Relaxed point defects in PbBiAsO5 (P-1)

Each is one defect in a periodic cell, named by the atoms that it adds and removes. Nearby atoms may have rearranged, and its site needn't be the most stable one. Unless it was free, the lattice is the bulk crystal's, which may come from another functional.

Pb in place of one O atom (As8Bi8O39Pb9, charge -4), loosely relaxed in r2SCAN:
64
Lattice="7.3548 -6.9696 -0.0037 8.3864 2.4663 -6.2145 8.1282 4.4925 6.2185" pbc="T T T"
O 14.867 -2.496 -4.835
O 10.291 0.155 -4.413
As 15.493 -0.962 -4.196
As 8.999 -0.922 -4.154
Pb 8.421 2.367 -4.199
O 7.534 -0.093 -4.096
O 13.985 -0.085 -4.119
O 12.079 -3.077 -3.787
O 11.083 3.473 -3.654
O 9.436 -1.781 -2.748
O 15.791 -1.433 -2.494
O 6.603 2.215 -2.487
As 12.596 -3.78 -2.334
Pb 12.105 -0.223 -2.184
Pb 5.932 -0.221 -1.996
As 11.09 3.177 -1.974
O 11.269 -4.722 -1.821
Pb 17.919 -0.044 -1.728
O 9.613 2.445 -1.624
O 12.42 2.228 -1.518
O 15.521 2.912 -1.493
O 12.904 -2.509 -1.255
O 18.619 -2.275 -1.18
O 6.509 -2.51 -1.036
O 7.896 0.043 -0.876
O 17.118 4.859 -0.737
Bi 9.013 -1.717 -0.555
O 13.71 -0.094 -0.507
Bi 15 -1.799 -0.406
O 10.777 -0.516 -0.431
Bi 2.756 -1.838 -0.323
O 19.609 -0.008 -0.173
O 1.835 0.17 -0.198
Bi 13.469 5.19 -0.238
O 4.611 0.002 0.138
O 16.285 0.005 0.09
Bi 14.859 1.683 0.223
O 22.163 -0.161 0.338
Bi 21.05 1.685 0.285
Bi 10.659 -5.343 0.357
Bi 8.57 1.91 0.578
O 17.024 2.307 0.941
O 10.841 2.445 1.085
O 5.64 2.327 1.225
Pb 11.698 -0.136 1.582
O 13.998 -2.091 1.781
O 12.454 4.659 1.77
O 11.292 -2.59 2.045
O 17.089 -2.181 2.081
Pb 8.71 -0.542 2.118
Pb 17.808 0.165 2.105
As 12.839 -3.265 2.209
As 11.068 3.742 2.165
Pb 5.661 -0.169 2.283
O 14.253 1.469 2.506
O 8.503 2.409 2.973
O 11.381 3.198 3.733
O 13.107 -3.674 3.838
O 16.206 0.074 3.929
As 14.66 0.772 3.992
Pb 15.505 -2.537 4.217
As 8.729 1.106 4.204
O 13.54 -0.457 4.375
O 10.33 0.581 4.79

Pb in place of one O atom (As8Bi8O39Pb9, charge +3, atomic moments summing to 0.8 μB), loosely relaxed in r2SCAN:
64
Lattice="7.3548 -6.9696 -0.0037 8.3864 2.4663 -6.2145 8.1282 4.4925 6.2185" pbc="T T T"
O 10.242 0.382 -4.337
As 14.978 -0.805 -4.009
O 13.525 0.092 -3.951
As 9.098 -0.826 -3.905
O 12.244 -2.967 -3.758
O 7.651 0.072 -3.741
Pb 8.45 2.297 -3.659
O 10.872 3.899 -3.73
O 15.413 -1.492 -2.497
O 9.596 -1.458 -2.411
As 12.602 -3.623 -2.234
O 12.748 2.418 -2.185
As 11.312 3.305 -2.204
O 14.067 -4.499 -2.124
Pb 17.805 -0.119 -2.103
Pb 11.928 -0.054 -1.99
Pb 5.885 -0.005 -1.913
O 16.054 2.08 -1.884
O 11.383 -4.747 -1.84
O 9.987 2.256 -1.793
O 6.74 -2.269 -1.232
O 18.743 -2.36 -1.113
O 12.66 -2.329 -1.129
O 1.711 0.168 -0.372
Bi 8.863 -1.662 -0.252
Bi 14.786 -1.712 -0.248
Bi 2.838 -1.635 -0.207
O 13.585 0.044 -0.247
O 19.413 0.015 -0.222
O 7.659 0.093 -0.234
Bi 13.418 5.314 -0.218
Pb 7.337 -5.342 -0.062
Bi 14.999 1.721 0.175
Bi 20.48 1.778 0.218
Bi 10.646 -5.151 0.307
O 4.33 -0.021 0.324
O 10.255 -0.021 0.308
O 16.201 -0.03 0.253
O 22.038 0.293 0.286
Bi 9.078 1.746 0.316
O 11.271 2.315 1.105
O 5.337 2.377 1.152
O 17.109 2.371 1.223
O 7.83 -2.127 1.846
O 12.522 4.765 1.834
O 13.908 -2.193 1.878
Pb 11.925 0.046 1.971
Pb 17.785 -0.019 2.042
O 9.795 4.468 2.003
Pb 6.009 0.007 2.059
As 12.623 -3.276 2.237
O 11.135 -2.489 2.155
As 11.291 3.641 2.174
O 14.196 1.499 2.367
O 8.584 1.635 2.654
Pb 8.197 3.934 3.674
O 13.032 -3.888 3.772
O 11.51 3.074 3.755
O 16.098 -0.004 3.896
As 14.667 0.951 3.878
O 10.367 -0.087 4.105
As 8.904 0.767 4.114
O 13.557 -0.155 4.586
O 8.844 2.019 5.266

Pb in place of one O atom (As8Bi8O39Pb9, charge +1, atomic moments summing to 0.6 μB), loosely relaxed in r2SCAN:
64
Lattice="7.3548 -6.9696 -0.0037 8.3864 2.4663 -6.2145 8.1282 4.4925 6.2185" pbc="T T T"
O 10.288 0.358 -4.359
As 14.863 -0.951 -4.092
As 9.107 -0.806 -3.906
O 7.683 0.141 -3.776
O 13.514 0.132 -3.784
O 12.137 -2.923 -3.726
Pb 8.43 2.382 -3.721
O 10.965 3.87 -3.666
O 15.435 -1.402 -2.475
O 9.551 -1.432 -2.401
O 14.05 -4.444 -2.185
As 12.563 -3.603 -2.23
Pb 17.747 -0.141 -2.144
As 11.299 3.294 -2.107
Pb 11.937 -0.032 -1.998
O 12.738 2.42 -1.996
Pb 5.902 0.012 -1.899
O 11.366 -4.734 -1.808
O 16.132 2.045 -1.847
O 9.95 2.255 -1.773
O 6.697 -2.235 -1.266
O 12.66 -2.316 -1.123
O 18.66 -2.344 -1.048
Pb 7.474 -5.46 -0.351
Bi 14.815 -1.698 -0.32
O 13.599 0.046 -0.255
O 1.907 0.084 -0.325
Bi 2.963 -1.703 -0.2
Bi 8.79 -1.72 -0.199
O 7.623 0.073 -0.219
O 19.403 0.05 -0.238
Bi 13.401 5.364 -0.184
O 16.198 -0.013 0.24
Bi 14.972 1.732 0.167
Bi 20.575 1.75 0.248
O 4.474 -0.109 0.335
Bi 9.036 1.699 0.349
Bi 10.707 -5.248 0.377
O 10.182 -0.068 0.39
O 22.015 0.21 0.462
O 11.244 2.332 1.11
O 5.426 2.401 1.138
O 17.075 2.397 1.219
O 7.679 -2.137 1.783
O 12.554 4.76 1.845
O 13.864 -2.122 1.88
Pb 11.913 0.024 1.983
Pb 17.779 0.022 2.003
O 11.106 -2.512 2.093
O 17.198 -2.459 2.064
Pb 6.069 -0.124 2.146
As 12.618 -3.255 2.207
As 11.315 3.643 2.195
O 14.111 1.642 2.335
O 8.615 1.514 2.619
Pb 8.121 3.91 3.632
O 16.043 0.117 3.67
O 12.986 -3.828 3.774
As 14.593 1.004 3.82
O 11.596 3.046 3.756
O 10.437 -0.098 4.11
As 8.971 0.74 4.106
O 13.426 -0.062 4.459
O 8.924 2.017 5.23

Pb in place of one O atom (As8Bi8O39Pb9, charge -1, atomic moments summing to 0.6 μB), loosely relaxed in r2SCAN:
64
Lattice="7.3548 -6.9696 -0.0037 8.3864 2.4663 -6.2145 8.1282 4.4925 6.2185" pbc="T T T"
O 10.28 0.381 -4.322
Pb 8.222 2.216 -4.127
O 12.281 -3.062 -3.997
As 14.913 -0.707 -4
As 9.16 -0.861 -3.937
O 7.685 0.017 -3.851
O 10.806 3.877 -3.816
O 13.567 0.342 -3.657
As 12.646 -3.608 -2.447
O 9.588 -1.526 -2.447
O 15.52 -1.132 -2.391
O 6.715 2.419 -2.346
As 11.063 3.294 -2.249
Pb 17.742 -0.061 -2.103
O 12.542 2.473 -2.094
Pb 11.965 0.031 -1.956
O 11.396 -4.615 -1.866
Pb 5.999 -0.08 -1.891
O 9.796 2.198 -1.877
O 16.181 2.162 -1.817
O 12.825 -2.283 -1.385
O 18.368 -2.377 -1.152
O 6.8 -2.376 -1.124
O 1.813 0.238 -0.422
Bi 14.841 -1.732 -0.301
O 7.689 0.18 -0.275
Bi 20.885 1.324 -0.294
Bi 2.95 -1.501 -0.152
Bi 13.233 5.001 -0.241
Pb 7.802 -4.83 -0.067
Bi 8.838 -1.621 -0.141
O 19.36 -0.18 -0.149
O 13.609 0.003 -0.14
O 16.271 -0.045 0.247
Bi 15.052 1.707 0.243
O 22.041 -0.393 0.285
O 4.504 0.078 0.327
Bi 9.061 1.827 0.339
Bi 10.929 -4.955 0.383
O 10.216 0.06 0.438
O 17.22 2.402 1.11
O 12.844 -4.431 1.233
O 11.268 2.437 1.151
O 7.778 -1.94 1.843
O 11.203 -2.496 1.92
O 14.139 -2.33 1.875
Pb 17.889 0.058 2.014
O 12.496 4.833 1.972
Pb 11.925 -0.049 2.051
Pb 6.014 0.229 2.306
As 11.299 3.673 2.314
O 9.822 4.523 2.274
O 14.622 1.896 2.397
As 12.71 -3.112 2.506
O 8.578 1.615 2.614
O 5.492 2.642 3.747
O 15.859 -0.112 3.809
As 14.403 0.957 3.837
O 11.665 2.988 3.823
Pb 15.485 -2.719 3.928
O 12.762 -1.768 3.866
O 10.458 0.006 4.037
As 8.996 0.864 4.091
O 8.999 2.11 5.236

Pb in place of one O atom (As8Bi8O39Pb9, charge -3, atomic moments summing to 0.6 μB), loosely relaxed in r2SCAN:
64
Lattice="7.3548 -6.9696 -0.0037 8.3864 2.4663 -6.2145 8.1282 4.4925 6.2185" pbc="T T T"
O 10.345 0.213 -4.336
Pb 8.31 2.161 -4.243
O 12.244 -3.011 -4.019
As 14.939 -0.549 -3.985
As 9.183 -0.961 -3.893
O 7.683 -0.159 -3.799
O 10.943 3.724 -3.803
O 13.492 0.348 -3.678
As 12.667 -3.578 -2.492
O 14.148 -4.421 -2.438
O 9.691 -1.63 -2.427
O 15.508 -1.017 -2.392
As 11.098 3.233 -2.2
Pb 17.825 -0.037 -2.021
O 11.453 -4.62 -1.897
Pb 6.019 0.02 -1.914
Pb 11.925 0.001 -1.922
O 9.856 2.097 -1.873
O 12.583 2.454 -1.923
O 16.134 2.206 -1.798
O 12.826 -2.267 -1.404
O 6.906 -2.128 -1.377
O 18.26 -2.414 -1.157
O 1.871 0.174 -0.352
Bi 14.855 -1.749 -0.322
O 7.696 0.241 -0.302
Bi 21 1.38 -0.275
Bi 2.989 -1.573 -0.168
O 19.393 -0.222 -0.201
Bi 13.237 4.993 -0.236
Bi 8.79 -1.625 -0.142
O 13.604 -0.04 -0.139
O 16.27 -0.072 0.229
Bi 10.782 -5.07 0.321
Pb 7.509 -4.702 0.289
O 22.029 -0.469 0.316
O 4.517 0.026 0.312
Bi 15.017 1.672 0.256
Bi 9.074 1.827 0.325
O 10.236 0.075 0.428
O 12.738 -4.431 1.219
O 17.175 2.299 1.156
O 11.274 2.443 1.164
O 14.167 -2.4 1.836
O 7.674 -1.683 1.863
O 11.203 -2.447 1.974
Pb 17.893 0.046 2.024
O 12.526 4.812 1.981
Pb 11.935 -0.025 2.066
Pb 5.963 0.328 2.302
O 14.333 1.697 2.326
As 11.32 3.668 2.334
O 9.848 4.519 2.323
As 12.709 -3.122 2.486
O 8.494 1.593 2.566
O 15.939 -0.041 3.63
O 5.44 2.643 3.74
O 11.712 2.966 3.827
O 12.882 -1.749 3.86
As 14.476 0.935 3.905
Pb 15.476 -2.442 4.025
O 10.401 0.025 3.98
As 8.943 0.889 4.052
O 9.006 2.138 5.193

Pb in place of one Bi atom (As8Bi7O40Pb9, charge +1), loosely relaxed in r2SCAN:
64
Lattice="7.3548 -6.9696 -0.0037 8.3864 2.4663 -6.2145 8.1282 4.4925 6.2185" pbc="T T T"
O 14.975 -2.207 -4.901
O 10.295 0.25 -4.386
Pb 8.389 2.441 -4.208
As 9.074 -0.868 -3.96
O 7.58 -0.067 -4.002
O 12.205 -3.088 -3.774
O 18.073 -3.002 -3.792
As 15.067 -0.899 -3.822
O 13.615 -0.042 -3.748
O 9.474 -1.423 -2.405
O 12.661 2.492 -2.361
As 12.663 -3.712 -2.269
O 15.533 -1.572 -2.282
O 6.78 2.428 -2.252
As 11.193 3.344 -2.282
Pb 18.013 -0.018 -2.101
Pb 5.974 -0.079 -2.013
Pb 11.766 0.126 -2.048
O 11.419 -4.795 -1.838
O 15.996 2.123 -1.784
O 10.033 2.18 -1.81
O 12.731 -2.375 -1.167
O 18.673 -2.323 -1.199
O 6.717 -2.384 -1.12
Bi 2.844 -1.746 -0.281
Pb 14.526 -1.437 -0.331
O 1.66 0.015 -0.294
O 19.621 0.064 -0.336
Bi 13.439 5.268 -0.302
Bi 8.829 -1.71 -0.209
O 7.61 0.031 -0.238
O 13.404 0.324 -0.247
Bi 10.433 -5.296 0.236
O 4.257 -0.102 0.293
O 16.079 -0.106 0.304
O 22.204 -0.071 0.296
O 10.207 -0.007 0.319
Bi 8.988 1.736 0.27
Bi 21.03 1.696 0.254
Bi 15.038 1.814 0.314
O 5.215 2.269 1.126
O 17.167 2.294 1.187
O 11.12 2.368 1.183
O 14.108 -2.401 1.574
O 12.509 4.767 1.775
O 7.916 -2.289 1.937
Pb 5.951 -0.028 2.007
Pb 11.888 0.146 2.009
As 12.724 -3.329 2.11
O 11.309 -2.397 2.098
Pb 17.91 -0.019 2.055
O 17.179 -2.414 2.313
As 11.276 3.687 2.252
O 8.321 1.398 2.434
O 14.378 1.435 2.475
O 13.141 -3.804 3.68
O 11.726 3.058 3.766
O 10.28 0.001 3.921
O 16.334 0.026 3.969
As 8.782 0.804 3.956
As 14.826 0.81 3.989
Pb 15.497 -2.505 4.169
O 13.665 -0.369 4.406
O 8.849 2.128 5.028

Pb in place of one Bi atom (As8Bi7O40Pb9, charge -1), loosely relaxed in r2SCAN:
64
Lattice="7.3548 -6.9696 -0.0037 8.3864 2.4663 -6.2145 8.1282 4.4925 6.2185" pbc="T T T"
O 14.992 -2.12 -5.13
O 10.257 0.389 -4.394
Pb 8.374 2.528 -4.18
As 9.084 -0.779 -3.971
As 15.064 -0.822 -4.019
O 7.595 0.045 -3.952
O 13.573 -0.001 -3.977
O 12.184 -3.091 -3.788
O 10.827 3.868 -3.777
O 15.527 -1.447 -2.527
O 9.509 -1.394 -2.448
O 14.082 -4.517 -2.276
As 12.594 -3.692 -2.25
O 12.743 2.46 -2.244
As 11.254 3.275 -2.245
Pb 12.024 -0.072 -1.955
Pb 17.827 -0.05 -1.973
Pb 5.975 -0.012 -2.029
O 15.976 2.167 -1.863
O 11.418 -4.864 -1.835
O 10.044 2.15 -1.823
O 6.727 -2.353 -1.175
O 12.594 -2.395 -1.163
O 18.65 -2.378 -1.164
Bi 8.856 -1.702 -0.267
O 19.57 0.031 -0.277
O 1.681 0.061 -0.307
O 7.668 0.058 -0.315
Pb 14.905 -1.887 -0.204
Bi 2.856 -1.706 -0.245
O 13.607 0.04 -0.233
Bi 13.405 5.241 -0.235
Bi 10.463 -5.254 0.244
O 16.313 0.013 0.232
Bi 15.006 1.662 0.217
Bi 20.992 1.694 0.249
O 4.28 -0.055 0.299
O 10.274 -0.058 0.286
O 22.184 -0.061 0.289
Bi 9.09 1.715 0.252
O 5.213 2.352 1.182
O 11.199 2.362 1.181
O 17.19 2.406 1.165
O 7.85 -2.116 1.769
O 12.443 4.807 1.841
O 13.779 -2.157 1.941
Pb 5.973 0.024 2.028
Pb 11.998 -0.032 1.974
Pb 17.876 0.06 1.984
As 12.588 -3.314 2.284
O 11.098 -2.503 2.259
As 11.241 3.674 2.269
O 9.758 4.498 2.287
O 8.4 1.435 2.436
O 14.37 1.414 2.441
O 5.655 3.002 3.802
O 11.68 3.067 3.791
O 10.296 -0.018 3.978
O 16.263 -0.025 3.962
As 8.823 0.816 3.961
As 14.789 0.816 3.973
Pb 15.467 -2.506 4.178
O 13.574 -0.305 4.4
O 8.869 2.14 5.04

As in place of one O atom (As9Bi8O39Pb8, charge +1), loosely relaxed in r2SCAN:
64
Lattice="7.3548 -6.9696 -0.0037 8.3864 2.4663 -6.2145 8.1282 4.4925 6.2185" pbc="T T T"
O 10.284 0.312 -4.324
Pb 8.378 2.263 -4.184
As 9.112 -0.866 -3.901
As 15.119 -0.512 -3.937
O 7.656 0.037 -3.92
O 13.576 0.204 -3.873
O 12.275 -3.024 -3.81
O 10.838 3.858 -3.8
O 15.509 -1.306 -2.485
O 9.458 -1.516 -2.378
As 12.666 -3.682 -2.293
O 6.755 2.376 -2.303
As 11.145 3.272 -2.24
O 12.622 2.436 -2.147
Pb 17.933 -0.055 -2.046
Pb 5.931 0.026 -2.013
Pb 11.995 -0.001 -2.013
O 11.467 -4.831 -1.891
O 9.886 2.169 -1.861
O 15.947 2.201 -1.744
O 12.75 -2.378 -1.207
O 18.51 -2.389 -1.156
O 6.728 -2.98 -0.747
Bi 14.831 -1.687 -0.265
O 19.497 -0.064 -0.25
O 1.707 -0.006 -0.324
O 7.653 0.09 -0.337
O 13.645 0.071 -0.29
Bi 13.34 5.148 -0.28
Bi 2.923 -1.726 -0.227
Bi 8.926 -1.583 -0.1
Bi 10.454 -5.281 0.205
Bi 20.949 1.574 0.193
O 22.104 -0.218 0.312
O 4.34 -0.055 0.252
O 10.247 0.047 0.331
O 16.218 -0.032 0.342
Bi 15.057 1.735 0.291
Bi 9.014 1.792 0.262
As 7.215 -4.412 0.469
O 12.564 -4.523 1.063
O 11.154 2.381 1.128
O 17.176 2.353 1.193
O 13.881 -2.164 1.793
O 12.5 4.747 1.86
O 7.833 -1.669 1.994
Pb 17.91 -0.009 2.011
Pb 11.897 0.082 2.046
O 11.143 -2.355 2.146
Pb 5.905 0.21 2.119
As 12.603 -3.234 2.172
As 11.254 3.647 2.263
O 9.789 4.504 2.271
O 8.374 1.494 2.505
O 14.45 1.736 2.698
O 12.922 -3.89 3.708
O 16.167 -0.225 3.807
O 11.65 2.98 3.773
O 10.265 -0.07 3.92
As 14.723 0.636 3.927
As 8.812 0.802 3.996
Pb 15.512 -2.686 4.123
O 13.426 -0.431 4.187
O 8.929 2.079 5.115

As in place of one O atom (As9Bi8O39Pb8, charge +3), loosely relaxed in r2SCAN:
64
Lattice="7.3548 -6.9696 -0.0037 8.3864 2.4663 -6.2145 8.1282 4.4925 6.2185" pbc="T T T"
O 14.431 -3.309 -5.929
O 10.302 0.314 -4.295
O 12.276 -3.018 -3.879
As 9.119 -0.882 -3.936
As 15.102 -0.694 -3.901
O 7.682 0.052 -3.908
O 13.606 0.118 -3.868
Pb 8.606 2.263 -3.896
O 10.915 3.9 -3.74
As 12.667 -3.667 -2.359
O 9.449 -1.594 -2.431
O 15.535 -1.375 -2.4
O 6.739 2.359 -2.335
Pb 17.88 -0.029 -2.175
As 11.268 3.271 -2.212
Pb 5.931 -0.002 -2.079
O 12.729 2.437 -2.089
Pb 12.024 -0.065 -2.011
O 11.452 -4.797 -1.922
O 15.995 2.092 -1.758
O 9.931 2.264 -1.821
O 12.765 -2.374 -1.257
O 11.317 4.573 -1.073
O 6.569 -3.18 -0.626
O 1.722 0.085 -0.372
Bi 2.891 -1.64 -0.261
O 7.591 -0.01 -0.312
O 19.719 0.024 -0.266
Bi 13.273 5.101 -0.319
Bi 14.828 -1.732 -0.202
Bi 8.927 -1.632 -0.183
O 13.634 0.033 -0.243
Bi 20.497 1.915 0.079
Bi 10.58 -5.246 0.19
O 4.375 -0.047 0.235
O 10.215 -0.001 0.24
Bi 8.967 1.733 0.303
Bi 15.064 1.707 0.271
As 7.313 -4.574 0.392
O 16.198 -0.065 0.401
O 5.292 2.415 1.086
O 11.07 2.352 1.111
O 17.216 2.363 1.128
O 12.405 4.731 1.765
O 13.838 -2.146 1.875
Pb 11.899 0.032 1.934
O 7.942 -1.971 1.981
Pb 5.979 0.098 2.04
O 11.106 -2.423 2.09
Pb 17.792 -0.015 2.136
As 12.586 -3.264 2.194
As 11.186 3.625 2.236
O 17.072 -2.481 2.27
O 8.438 1.387 2.519
O 14.438 1.797 2.76
O 12.875 -3.927 3.735
O 11.62 2.997 3.746
O 15.956 -0.299 3.839
As 14.542 0.626 3.943
O 10.302 -0.115 4.049
Pb 15.51 -2.727 4.08
As 8.838 0.755 4.05
O 13.135 -0.296 4.156
O 8.892 2.056 5.137

As in place of one O atom (As9Bi8O39Pb8, charge +5), loosely relaxed in r2SCAN:
64
Lattice="7.3548 -6.9696 -0.0037 8.3864 2.4663 -6.2145 8.1282 4.4925 6.2185" pbc="T T T"
O 15.154 -2.255 -5.086
O 13.463 -0.051 -4.645
As 14.939 -0.77 -4.325
O 10.321 0.25 -4.306
Pb 8.461 2.433 -4.334
O 7.603 -0.36 -3.959
As 9.209 -0.95 -3.893
O 18.009 -3.088 -3.799
O 12.349 -3.046 -3.719
O 15.061 -0.943 -2.531
O 9.737 -1.482 -2.377
O 12.735 2.595 -2.349
As 11.212 3.311 -2.286
As 12.645 -3.517 -2.132
Pb 18.071 -0.121 -2.092
Pb 11.601 0.07 -2.018
As 14.675 0.834 -1.975
Pb 5.93 -0.053 -1.902
O 11.447 -4.695 -1.835
O 14.236 -4.03 -1.755
O 10.102 2.077 -1.807
O 16.141 1.976 -1.476
O 18.57 -2.367 -1.18
O 6.818 -2.337 -1.218
O 12.599 -2.159 -1.029
Bi 14.685 -2.148 -0.356
O 19.596 0.019 -0.347
O 7.722 0.067 -0.265
O 14.574 0.293 -0.313
Bi 13.392 5.233 -0.342
Bi 2.94 -1.76 -0.225
Bi 8.896 -1.705 -0.175
O 1.578 -0.07 -0.127
O 4.234 0.011 0.1
Bi 10.273 -5.271 0.221
O 22.222 -0.147 0.219
O 10.385 -0.034 0.191
Bi 21.046 1.63 0.205
Bi 9.152 1.695 0.291
Bi 15.031 2.387 0.822
O 12.428 -4.592 1.076
O 17.173 2.191 1.255
O 11.242 2.29 1.254
O 13.829 -2.252 1.656
Pb 5.903 0.175 1.748
O 7.836 -2.119 1.797
O 12.595 4.71 1.849
Pb 11.941 0.017 2.147
As 12.591 -3.323 2.194
O 11.152 -2.424 2.284
Pb 18.168 -0.127 2.321
As 11.363 3.614 2.32
O 14.51 1.151 2.447
O 9.925 4.508 2.414
O 8.343 1.166 2.469
O 13.089 -3.909 3.695
O 11.855 2.987 3.831
O 10.343 -0.116 3.976
As 8.869 0.713 3.999
O 16.435 -0.057 4.127
As 14.941 0.735 4.063
Pb 15.477 -2.622 4.231
O 13.693 -0.367 4.412
O 8.863 2.003 5.09

As in place of one O atom (As9Bi8O39Pb8, charge -1), loosely relaxed in r2SCAN:
64
Lattice="7.3548 -6.9696 -0.0037 8.3864 2.4663 -6.2145 8.1282 4.4925 6.2185" pbc="T T T"
O 10.305 0.192 -4.388
Pb 8.444 2.321 -4.153
As 9.097 -0.926 -3.92
As 15.141 -0.604 -3.906
O 7.573 -0.18 -3.918
O 13.588 0.124 -3.862
O 12.199 -3.017 -3.771
O 10.945 3.735 -3.759
O 9.56 -1.505 -2.395
O 14.128 -4.447 -2.27
As 12.635 -3.64 -2.255
O 15.538 -1.161 -2.333
As 11.254 3.234 -2.173
Pb 11.946 -0.056 -2.003
Pb 5.941 -0.008 -2.035
Pb 17.924 -0.001 -1.98
O 12.747 2.439 -2.042
O 11.416 -4.755 -1.832
O 10.027 2.108 -1.799
O 15.987 2.199 -1.808
O 6.689 -2.253 -1.379
O 18.553 -2.383 -1.15
O 12.706 -2.325 -1.169
O 1.715 -0.005 -0.31
O 13.606 0.04 -0.258
O 19.557 -0.025 -0.262
O 7.59 0.089 -0.315
Bi 13.386 5.195 -0.253
Bi 2.905 -1.764 -0.243
Bi 8.756 -1.689 -0.186
Bi 14.82 -1.704 -0.247
Bi 9.018 1.722 0.245
Bi 21.035 1.696 0.247
Bi 10.467 -5.296 0.266
O 22.156 -0.167 0.273
O 4.313 -0.104 0.287
O 16.216 -0.054 0.309
O 10.185 -0.046 0.299
Bi 15.013 1.717 0.252
As 7.233 -4.601 0.705
O 12.609 -4.565 1.092
O 11.157 2.34 1.157
O 17.164 2.262 1.201
O 13.833 -2.152 1.846
O 12.444 4.756 1.836
O 7.82 -1.723 1.976
Pb 11.918 0.015 2.01
Pb 17.915 0.008 2.005
Pb 5.938 0.102 2.115
As 12.621 -3.294 2.221
O 11.125 -2.489 2.228
O 14.22 1.415 2.338
As 11.231 3.634 2.26
O 9.755 4.473 2.293
O 8.371 1.48 2.455
O 5.667 3.031 3.746
O 16.141 -0.043 3.782
O 11.671 3.009 3.774
O 10.29 0.002 3.944
As 14.694 0.839 3.866
As 8.815 0.834 3.962
Pb 15.484 -2.55 4.182
O 13.413 -0.221 4.277
O 8.89 2.143 5.052

As in place of one O atom (As9Bi8O39Pb8, charge -3), loosely relaxed in r2SCAN:
64
Lattice="7.3548 -6.9696 -0.0037 8.3864 2.4663 -6.2145 8.1282 4.4925 6.2185" pbc="T T T"
O 10.312 0.342 -4.389
Pb 8.347 2.386 -4.274
O 12.362 -2.923 -3.758
As 14.989 -0.886 -3.781
As 9.17 -0.816 -3.842
O 7.698 0.048 -3.798
O 13.527 0.108 -3.784
O 10.813 3.787 -3.784
O 9.708 -1.395 -2.357
O 14.19 -4.433 -2.254
As 12.707 -3.596 -2.25
As 11.118 3.233 -2.205
O 15.467 -0.836 -2.066
Pb 17.855 0.02 -2.063
O 12.618 2.458 -2.077
Pb 5.958 0.002 -1.987
Pb 11.977 -0.038 -1.897
O 9.879 2.112 -1.861
O 11.448 -4.671 -1.831
O 15.915 2.268 -1.753
O 6.975 -2.09 -1.721
O 18.413 -2.401 -1.162
O 12.814 -2.312 -1.125
O 19.557 -0.061 -0.41
O 1.821 -0.042 -0.356
Bi 13.34 5.151 -0.328
Bi 2.948 -1.806 -0.241
O 7.497 0.047 -0.161
Bi 8.668 -1.782 -0.141
Bi 14.904 -1.663 -0.139
O 13.611 0.045 -0.09
As 7.203 -4.54 -0.014
Bi 21.039 1.684 0.094
Bi 10.518 -5.322 0.271
O 22.07 -0.259 0.326
O 4.356 -0.15 0.312
O 10.127 -0.073 0.3
Bi 8.991 1.663 0.291
O 16.275 0.028 0.362
Bi 14.985 1.714 0.419
O 11.185 2.336 1.126
O 5.317 2.364 1.07
O 17.144 2.378 1.291
O 12.553 4.686 1.832
O 13.748 -2.13 1.902
O 7.7 -1.985 1.943
Pb 17.98 0.045 1.953
Pb 11.993 -0.015 2.065
As 12.606 -3.351 2.215
O 11.067 -2.638 2.182
Pb 5.996 -0.071 2.162
As 11.284 3.619 2.236
O 9.85 4.52 2.249
O 14.142 1.283 2.431
O 8.418 1.506 2.52
O 16.177 -0.119 3.346
O 5.657 2.948 3.723
O 11.683 2.984 3.762
O 10.248 -0.01 4.047
As 14.771 0.712 3.994
As 8.793 0.855 4.046
Pb 15.557 -2.417 4.235
O 13.195 -0.261 4.166
O 8.908 2.136 5.16

As in place of one O atom (As9Bi8O39Pb8, charge +2, atomic moments summing to 0.6 μB), loosely relaxed in r2SCAN:
64
Lattice="7.3548 -6.9696 -0.0037 8.3864 2.4663 -6.2145 8.1282 4.4925 6.2185" pbc="T T T"
O 14.327 -3.585 -5.837
O 10.27 0.319 -4.336
As 9.103 -0.881 -3.941
As 15.017 -0.843 -3.947
O 13.543 0.011 -3.917
O 12.269 -3.036 -3.842
O 7.659 0.022 -3.836
Pb 8.611 2.265 -3.741
O 11.04 3.788 -3.722
O 9.532 -1.556 -2.444
O 15.473 -1.419 -2.396
As 12.646 -3.665 -2.312
O 6.753 2.433 -2.215
As 11.384 3.243 -2.164
Pb 17.795 -0.014 -2.13
Pb 5.901 -0.068 -1.958
Pb 11.96 -0.11 -1.98
O 12.833 2.406 -1.982
O 11.406 -4.765 -1.882
O 16.058 2.059 -1.829
O 10.036 2.25 -1.77
O 6.672 -2.372 -1.196
O 12.707 -2.359 -1.212
O 11.401 4.596 -1.09
O 1.719 0.127 -0.38
Bi 2.84 -1.628 -0.271
O 19.69 0.078 -0.328
Bi 13.33 5.193 -0.283
Bi 14.798 -1.754 -0.208
Bi 8.819 -1.712 -0.235
O 7.58 0.013 -0.212
O 13.585 -0.004 -0.23
Bi 20.536 1.933 0.106
Bi 10.591 -5.23 0.237
O 4.369 -0.054 0.224
O 10.208 -0.062 0.244
Bi 14.98 1.684 0.206
O 16.188 -0.066 0.308
Bi 9.01 1.687 0.324
As 7.288 -4.901 0.512
O 5.329 2.374 1.126
O 17.154 2.356 1.138
O 11.127 2.324 1.155
O 12.389 4.771 1.744
O 7.858 -2.129 1.907
O 13.82 -2.149 1.905
Pb 6.032 -0.002 2.016
Pb 11.922 0.004 1.975
Pb 17.776 0.024 2.082
As 12.604 -3.308 2.24
O 11.101 -2.525 2.173
O 17.066 -2.49 2.221
As 11.201 3.645 2.224
O 14.209 1.55 2.386
O 8.454 1.366 2.497
O 16.002 -0.099 3.759
O 5.637 3.024 3.776
O 11.629 3.077 3.76
As 14.604 0.867 3.884
Pb 15.504 -2.583 4.037
As 8.854 0.779 4.044
O 10.342 -0.049 4.106
O 13.281 -0.119 4.336
O 8.839 2.114 5.093
